Relaxed structures: amorphous Ge14S63Se23

A learned potential made each cell by melting and quenching, and DFT then relaxed it at 0 K.

A cell of the glass, with its volume free (Ge14S63Se23), relaxed in r2SCAN+rVV10:
100
Lattice="14.0988 0 0 0 14.0988 0 0 0 14.0988" pbc="T T T"
S 0.282 6.964 0.206
S 7.839 3.232 0.544
S 12.424 12.071 0.462
S 0.99 5.235 0.869
S 8.92 6.938 0.914
S 2.343 1.866 0.998
Ge 1.504 10.95 0.959
Se 0.245 12.988 1.013
S 6.269 13.88 1.01
Se 11.319 3.706 1.228
S 3.678 11.557 1.213
S 9.233 11.638 1.305
Se 5.316 6.062 1.382
S 7.81 10.207 1.637
Ge 7.64 1.373 1.808
Ge 10.269 5.646 2.104
S 11.35 8.986 2.145
Ge 9.165 8.604 2.41
S 9.68 0.751 2.512
S 2.952 0.671 2.601
Se 4.008 4.608 2.645
Se 0.895 9.405 2.647
S 12.793 3.697 2.948
Se 1.919 5.589 2.918
S 5.976 7.505 2.903
S 4.215 10.509 2.887
Se 11.953 7.064 3.101
Ge 9.174 12.79 3.245
S 8.781 4.698 3.488
S 6.492 2.066 3.599
S 12.406 11.319 3.924
Ge 7.52 6.425 4.129
S 3.324 1.903 4.182
Se 7.051 12.465 4.295
S 12.256 2.508 4.482
S 8.798 8.191 4.599
Ge 1.405 10.608 4.628
S 3.509 11.453 4.553
Se 10.522 11.803 4.947
Se 14.073 12.499 4.896
S 1.486 2.323 5.078
Ge 7.019 0.563 5.161
S 6.388 5.46 5.786
S 1.051 8.834 5.997
Se 11.095 3.622 6.062
S 8.861 0.879 6.412
S 8.018 4.271 6.414
S 3.037 5.952 6.529
Se 12.327 5.519 6.562
S 5.506 1.004 6.765
S 5.29 8.695 6.846
Se 1.472 1.223 6.929
Se 3.977 3.969 6.932
S 11.264 9.058 7.068
S 8.185 10.698 7.492
S 2.073 11.85 7.704
Se 0.081 4.715 7.802
S 12.352 10.622 7.822
Ge 7.345 1.518 7.941
Ge 4.024 7.309 8.041
Ge 1.375 9.706 8.02
Se 12.294 1.247 8.276
S 7.594 3.723 8.325
Ge 6.211 10.091 8.335
S 5.323 12.138 8.274
Se 2.687 2.779 8.434
Se 8.534 7.05 8.364
Ge 9.513 9.202 8.515
S 13.586 9.798 9.244
S 3.494 12.118 9.16
S 10.465 1.859 9.439
S 2.635 8.47 9.367
S 13.066 13.589 9.37
S 5.069 6.019 9.528
S 0.163 5.642 9.809
Ge 6.866 7.245 10.021
Se 7.658 0.65 10.128
S 0.748 0.066 10.184
S 6.339 9.374 10.442
Se 10.456 10.274 10.481
S 5.525 0.589 10.821
S 10.695 6.163 10.912
S 11.109 2.321 11.313
S 13.579 4.445 11.303
S 9.083 5.129 11.635
S 1.087 3.22 11.836
S 5.553 12.974 11.945
S 7.528 6.431 12.01
Se 0.364 1.166 12.087
S 10.475 13.18 12.131
S 9.941 9.103 12.244
Se 11.491 7.522 12.453
S 12.331 12.398 12.503
S 10.241 1.019 12.687
S 6.721 2.75 12.999
Se 0.994 9.875 12.96
S 4.81 3.442 13.211
S 1.904 7.928 13.295
S 7.02 13.035 13.355
S 3.621 1.75 13.522

A cell of the glass, with its volume free (Ge14S63Se23), relaxed in r2SCAN+rVV10:
100
Lattice="14.2291 0 0 0 14.2291 0 0 0 14.2291" pbc="T T T"
Se 7.089 5.378 0.18
S 11.214 8.712 0.224
S 5.51 10.358 0.917
S 7.118 9.154 1.013
S 3.869 0.687 1.124
S 7.295 1.672 1.137
S 0.31 0.55 1.355
Ge 2.055 1.952 1.499
Se 12.934 7.88 1.463
S 2.309 8.815 1.561
S 6.021 12.231 1.626
S 3.819 7.452 1.732
Ge 11.394 12.979 1.658
Se 12.936 4.133 1.831
Se 9.719 6.059 1.833
S 9.381 11.989 1.751
S 10.955 0.942 1.89
Ge 7.285 3.776 1.901
Se 2.751 5.538 2.077
Ge 12.956 1.768 2.398
Ge 5.499 1.47 2.471
S 13.974 10.866 2.768
S 7.061 8.194 2.898
S 9.184 4.259 2.982
S 5.494 3.567 3.233
S 12.934 9.115 3.234
Se 9.177 7.881 3.253
S 12.764 12.375 3.361
S 13.718 5.091 3.628
Ge 5.127 12.401 3.66
Se 2.203 2.814 3.761
S 2.895 12.376 3.858
Se 5.961 0.241 4.43
S 1.138 1.105 4.645
Se 11.773 5.86 4.658
Se 13.228 1.63 4.751
Se 2.707 8.057 4.778
S 5.529 10.7 5.061
Ge 3.464 11.3 5.751
S 3.163 6.372 6.038
S 8.669 12.436 6.113
Se 10.713 13.15 6.116
Se 1.817 9.701 6.271
Se 0.93 5.997 6.351
S 8.291 8.969 6.512
S 12.134 6.244 6.739
S 0.797 3.932 6.998
S 12.559 8.334 7.022
S 0.343 13.004 7.008
Se 7.498 3.186 7.428
S 4.067 12.527 7.51
S 10.365 0.667 7.642
Ge 8.521 10.839 7.736
S 2.673 1.48 7.889
S 12.042 1.638 7.872
S 8.554 7.462 7.886
S 6.885 1.158 8.037
S 6.757 6.572 8.196
Ge 2.208 13.558 8.187
S 13.692 11.8 8.363
S 9.223 3.822 8.653
Se 4.106 8.837 8.778
S 13.101 8.164 9.006
Se 0.127 3.845 9.1
S 10.265 10.644 9.115
S 6.978 11.32 9.317
Se 2.338 7.362 9.496
S 13.131 0.66 9.566
S 12.38 13.098 9.605
S 0.692 8.823 9.669
Se 5.756 7.622 9.888
S 6.368 1.334 10.028
Ge 3.076 2.059 9.988
S 5.125 2.94 10.213
S 1.881 3.943 10.421
S 8.388 4.492 10.412
Se 1.621 13.118 10.437
Ge 8.822 11.557 10.571
S 9.427 13.691 10.919
S 12.076 5.67 10.993
S 3.119 0.264 11.321
S 10.878 7.166 11.596
S 8.936 3.036 11.785
S 3.771 10.818 11.879
S 12.091 4.11 12.439
S 8.772 10.496 12.542
S 11.938 8.684 12.559
Se 4.149 8.753 12.627
S 4.193 5.425 12.666
Se 8.477 14.076 12.881
S 10.173 4.008 13.103
S 0.905 6.586 13.112
S 0.75 10.341 13.058
S 5.562 4.094 13.346
Se 2.522 11.632 13.486
Ge 1.938 8.52 13.583
S 11.849 12.471 13.748
S 1.575 3.096 13.835
Ge 9.608 12.186 13.771
Ge 2.402 5.141 14.012

A cell of the glass, with its volume free (Ge14S63Se23), relaxed in r2SCAN+rVV10:
100
Lattice="14.1902 0 0 0 14.1902 0 0 0 14.1902" pbc="T T T"
S 0.53 9.816 0.015
S 5.7 5.332 0.24
Se 9.653 12.419 0.362
S 6.406 1.459 0.455
Se 0.199 3.977 0.505
Ge 4.76 0.049 1.035
Se 2.856 1.494 1.196
S 1.026 5.911 1.168
S 10.177 4.156 1.542
S 7.837 12.157 1.576
S 11.609 7.165 1.664
S 11.65 9.235 1.732
Ge 10.807 2.021 1.841
Se 7.35 10.037 1.944
S 11.265 12.308 1.893
Ge 13.588 6.569 2.571
S 9.055 0.92 2.666
Se 0.101 11.998 2.875
S 12.633 1.442 3.036
Se 5.551 7.376 3.116
Se 5.154 13.146 3.114
S 2.134 11.4 3.319
Ge 10.285 13.461 3.573
S 7.589 6.859 3.733
S 0.185 8.28 3.73
Ge 12.412 9.345 3.864
S 12.952 4.966 3.995
S 2.383 4.657 4.122
Se 3.086 13.29 4.135
S 6.13 2.433 4.319
Se 8.023 3.577 4.487
S 13.025 11.369 4.616
S 9.038 11.983 4.719
S 5.091 8.843 4.783
Se 11.84 0.505 4.869
Se 10.601 8.205 4.959
S 3.131 8.529 5.175
S 7.584 5.579 5.327
Ge 0.501 4.716 5.374
S 3.819 4.821 5.574
S 6.134 1.041 5.807
S 13.827 2.794 6.215
S 10.194 11.873 6.443
Ge 3.128 6.725 6.522
S 2.883 1.418 6.779
Se 11.427 7.479 6.994
Se 0.832 6.384 7.052
S 5.384 11.358 7.177
S 2.167 12.031 7.185
Se 4.956 1.768 7.515
S 9.375 1.968 7.482
S 10.091 3.987 7.475
S 7.021 10.174 7.481
Ge 8.581 11.72 8.004
Se 1.779 14.151 7.973
S 4.564 6.88 8.264
S 10.761 0.881 8.444
Se 14.084 2.79 8.394
S 10.143 8.747 8.39
S 7.473 13.579 8.533
S 2.319 10.92 8.886
S 12.914 4.568 8.997
S 10.941 4.144 9.319
Ge 4.456 11.526 9.271
S 2.466 4.596 9.417
Se 13.247 12.784 9.404
S 8.236 6.039 9.74
S 3.302 6.413 9.835
S 9.731 11.454 9.898
Se 9.892 7.534 10.157
S 3.455 2.981 10.258
S 4.344 13.558 10.269
S 10.218 0.918 10.443
Ge 8.762 13.414 10.351
S 13.184 11.097 10.799
S 6.618 6.388 10.917
S 13.79 0.203 11.009
Se 5.613 10.385 10.983
S 0.855 7.905 11.607
S 2.246 2.345 11.795
Ge 5.516 12.598 11.902
Se 8.476 3.401 12.353
Se 7.657 13.509 12.415
S 12.386 12.003 12.45
S 13.694 4.264 12.609
S 11.9 5.233 12.641
S 14.068 13.256 12.624
S 2.584 8.062 12.725
S 5.551 1.868 12.818
Ge 7.336 5.429 12.842
S 13.623 8.381 12.981
S 8.178 8.845 13.071
S 2.189 10.071 13.119
Ge 3.608 2.752 13.524
Ge 10.5 3.695 13.542
S 3.868 5 13.592
Se 11.465 1.544 13.796
S 4.42 12.495 13.842
Se 8.907 6.908 13.871
S 6.564 9.384 14.173

A cell of the glass, with its volume free (Ge14S63Se23), relaxed in r2SCAN+rVV10:
100
Lattice="14.1579 0 0 0 14.1579 0 0 0 14.1579" pbc="T T T"
S 12.972 5.608 0.002
S 10.779 2.025 0.176
S 0.359 8.382 0.274
S 0.706 0.196 0.357
S 2.328 1.419 0.379
Se 6.737 2.926 0.498
S 3.478 6.424 0.66
S 10.045 6.931 0.992
Ge 9.2 10.144 1.265
S 13.761 6.815 1.415
S 3.98 8.259 1.399
Se 7.099 9.046 1.461
S 10.933 8.709 1.567
Se 9.466 13.542 1.703
S 2.822 1.607 2.359
S 9.015 6.206 2.565
Se 4.911 0.771 2.692
S 8.97 11.711 2.885
S 1.395 11.822 2.93
Se 2.742 8.626 3.18
Se 0.316 4.45 3.494
S 13.88 12.973 3.459
S 12.234 11.822 3.604
Se 10.598 5.005 3.721
S 5.852 2.467 3.767
S 9.316 1.756 4.145
S 2.79 12.355 4.309
S 12.983 3.202 4.549
S 6.027 10.539 4.728
S 10.982 0.807 4.76
S 9.322 3.691 4.912
S 1.136 5.932 4.892
Se 0.06 7.845 4.941
Se 3.972 7.64 4.957
S 6.06 12.549 5.162
S 7.684 6.914 5.351
S 12.04 10.818 5.417
S 2.853 2.89 5.5
S 1.336 1.495 5.666
S 6.261 1.869 5.68
S 2.571 11.141 5.944
Ge 4.356 9.754 5.979
S 9.414 7.648 6.224
S 7.803 12.83 6.179
S 13.888 2.559 6.289
Se 10.652 0.196 6.924
Ge 4.38 2.089 6.935
S 6.547 6.616 7.019
Ge 12.068 12.425 7.037
S 0.095 12.972 6.952
Se 13.354 7.113 7.087
S 3.901 0.025 7.643
S 11.831 8.525 7.704
S 7.63 5.134 7.947
S 11.247 4.793 7.984
Se 7.963 9.925 8.049
Ge 9.569 6.303 8.063
S 4.177 9.605 8.243
Se 2.781 6.597 8.297
Se 7.535 12.277 8.287
S 4.979 3.415 8.624
S 0.442 13.845 8.743
Se 1.381 4.766 8.818
Se 0.886 10.065 8.963
S 11.519 11.738 9.092
Ge 12.731 9.843 9.323
Ge 6.095 9.367 9.397
Se 12.255 1.593 9.703
S 8.652 2.659 9.653
Ge 10.769 3.454 9.7
Ge 3.824 0.195 9.865
Ge 3.14 3.608 9.866
Ge 1.085 12.142 10.11
S 9.212 7.15 10.171
S 5.895 7.365 10.404
Ge 3.7 6.894 10.478
S 5.911 0.48 10.645
S 9.956 8.968 10.619
S 3.238 12.348 10.653
S 2.424 1.699 10.78
S 6.487 10.863 11.067
S 8.945 1.49 11.315
Se 12.054 8.89 11.39
S 10.999 4.509 11.649
S 3.821 4.931 11.56
S 2.403 8.272 11.678
S 13.093 1.575 11.757
S 14.009 12.045 12.02
S 5.512 0.388 12.651
Ge 9.64 3.104 12.73
Se 5.38 10.07 12.764
Se 0.669 4.932 13.047
Se 11.724 0.457 13.053
S 5.131 2.294 13.302
Se 7.94 4.547 13.447
Ge 1.806 7 13.405
S 9.585 11.279 13.512
S 6.674 8.437 13.552
Se 1.146 12.271 13.782
S 8.467 12.932 13.997

A cell of the glass, with its volume free (Ge14S63Se23), relaxed in r2SCAN+rVV10:
100
Lattice="14.2452 0 0 0 14.2452 0 0 0 14.2452" pbc="T T T"
Ge 2.594 4.773 0.057
Se 7.024 8.502 0.189
Se 4.732 5.78 0.314
S 0.896 6.218 0.315
S 8.172 4.953 0.463
Se 5.385 10.105 0.543
S 1.784 10.857 0.846
S 12.519 12.192 1.083
S 13.65 1.274 1.206
S 8.875 9.219 1.255
S 1.173 0.266 1.426
S 10.311 2.17 1.454
S 7.06 3.561 1.498
S 2.535 3.222 1.61
Ge 0.408 12.412 1.784
Ge 0.561 5.852 2.503
Se 11.818 10.689 2.549
Ge 8.774 3.028 2.83
S 12.896 4.665 2.835
S 8.678 12.646 2.778
S 4.906 12.655 3.033
S 9.422 6.527 3.083
S 0.201 7.865 3.389
Se 2.406 4.651 3.456
S 3.764 8.313 3.536
Ge 6.867 12.051 3.908
S 0.479 12.199 4.017
Se 6.893 9.699 4.081
S 9.383 4.707 4.192
S 10.718 7.585 4.21
Se 11.754 0.082 4.311
S 8.062 1.577 4.337
S 2.985 1.212 4.442
Ge 12.519 12.036 4.375
Ge 9.424 14.043 4.359
S 13.329 3.996 4.731
Ge 1.951 7.85 4.774
Se 3.826 11.979 4.844
S 5.309 3.561 4.918
Ge 4.695 9.728 4.948
S 4.827 1.649 5.278
S 1.467 1.589 5.739
S 2.273 6.014 5.866
S 9.738 7.989 6.01
S 6.783 12.995 5.974
S 1.489 9.615 6.081
S 9.453 10.016 6.055
Se 12.211 5.144 6.221
S 12.672 10.791 6.255
S 8.801 13.169 6.337
S 10.289 2.627 6.577
S 13.356 7.047 6.587
S 5.192 4.646 6.816
S 1.274 14.132 6.955
S 4.895 9.168 7.115
S 10.914 10.8 7.27
Se 8.782 3.373 7.777
Ge 2.765 9.104 7.819
Se 7.264 1.511 8.053
Se 13.197 2.027 8.149
S 11.709 0.165 8.155
Se 4.205 3.357 8.177
S 2.093 0.312 8.704
Se 2.193 6.98 8.779
Ge 12.962 6.986 8.763
S 10.785 6.271 8.866
S 7.538 7.784 9.246
S 2.188 10.705 9.272
S 5.927 2.468 9.423
S 13.052 9.074 9.564
Se 12.437 13.004 9.563
S 9.148 8.948 9.737
Se 0.395 1.572 9.795
S 13.796 5.334 10.027
S 8.643 10.889 10.142
Ge 11.635 5.011 10.508
Ge 0.818 9.413 10.52
Se 11.185 2.686 10.735
Se 7.406 6.149 10.776
S 2.059 7.637 10.936
S 5.242 5.975 11.154
Se 11.496 13.59 11.684
S 3.767 2.733 11.839
Se 9.183 2.818 11.947
S 2.213 4.007 12.211
S 8.602 11.218 12.174
Se 3.11 0.66 12.309
S 10.979 6.216 12.269
S 0.049 10.622 12.261
S 13.443 13.947 12.68
S 4.669 7.079 12.778
Se 10.605 10.875 13.011
S 5.246 11.399 12.97
S 1.73 11.477 13.145
S 13.532 1.611 13.428
S 5.895 13.279 13.459
Se 11.853 4.98 13.881
S 4.241 0.057 14.116
Ge 9.917 3.651 14.056
S 10.292 8.91 14.093

A cell of the glass, with its volume free (Ge14S63Se23), relaxed in r2SCAN+rVV10:
100
Lattice="14.1569 0 0 0 14.1569 0 0 0 14.1569" pbc="T T T"
Se 9.52 11.179 0.056
Ge 3.354 6.256 0.424
Se 6.868 3.123 0.616
S 3.257 8.499 0.601
S 10.977 12.678 0.661
S 7.547 5.199 0.804
S 2.036 1.224 0.893
S 10.28 1.929 1.265
S 3.591 12.065 1.419
S 9.5 5.18 1.491
Ge 1.359 11.946 1.618
Se 9.662 14.056 1.848
S 4.906 8.616 1.851
S 3.001 2.641 1.995
S 0.532 9.908 2.024
Se 13.363 3.609 2.243
Se 4.018 5.536 2.638
Ge 6.359 2.744 2.927
S 6.628 12.126 2.974
Ge 11.484 2.428 3.093
S 4.346 1.763 3.302
S 8.673 8.045 3.305
S 4.247 7.618 3.476
S 1.049 12.793 3.685
S 8.237 11.372 3.839
Se 7.774 1.157 4.026
Ge 14.147 10.859 3.962
Se 12.031 0.33 4.051
S 0.191 3.947 4.222
Se 6.977 4.645 4.203
S 11.888 7.45 4.231
S 11.955 11.09 4.348
S 7.655 9.427 4.405
S 10.689 3.812 4.66
S 9.92 7.113 4.653
S 5.283 12.613 4.7
S 0.771 2.095 4.843
Ge 8.608 3.12 5.045
Ge 12.38 9.243 5.528
S 0.468 9.429 5.622
S 13.283 1.24 5.702
S 6.254 12.035 6.317
Se 9.496 13.836 6.359
S 9.92 10.786 6.905
Se 3.737 5.89 7.194
S 5.958 5.921 7.192
S 8.478 3.006 7.299
Se 7.359 13.733 7.343
Se 13.948 5.209 7.39
S 1.711 12.838 7.405
S 11.205 9.333 7.455
S 8.894 5 7.6
S 12.01 6.235 7.624
S 10.742 12.581 7.637
S 3.425 7.996 7.66
S 7.762 8.675 8.055
Se 2.346 11.101 8.624
S 10.569 5.275 8.733
S 0.51 2.033 8.847
Ge 6.379 7.22 9
S 11.117 1.639 9.149
Ge 1.282 14.128 9.178
Se 5.851 3.223 9.3
S 0.718 5.404 9.394
Se 4.251 8.059 9.723
S 8.385 9.703 9.748
S 0.217 7.402 9.873
S 5.999 11.924 9.913
S 3.313 0.204 10.108
Ge 13.045 1.31 10.246
Ge 3.818 12.203 10.18
S 6.544 1.412 10.345
S 9.847 0.565 10.367
S 13.744 13.335 10.418
S 4.011 3.698 10.538
S 7.609 6.269 10.633
S 11.145 7.784 11.137
Ge 8.835 8.06 11.218
S 11.814 9.696 11.244
Se 8.409 1.858 11.456
S 1.349 7.79 11.5
Se 12.63 4.273 11.745
Se 9.029 11.763 11.945
Ge 6.674 11.609 12.039
S 3.307 11.313 12.171
S 13.123 2.188 12.305
S 10.532 4.669 12.31
S 4.631 3.832 12.437
S 6.063 9.532 12.755
Se 5.052 5.975 12.944
S 0.264 10.672 12.904
S 0.387 7.178 13.222
S 12.565 9.876 13.227
S 2.988 0.847 13.275
Se 7.952 8.604 13.406
S 6.113 13.296 13.399
Ge 3.929 12.951 13.575
Se 1.318 5.253 13.81
Se 0.255 12.708 13.787
Se 10.587 6.131 13.983
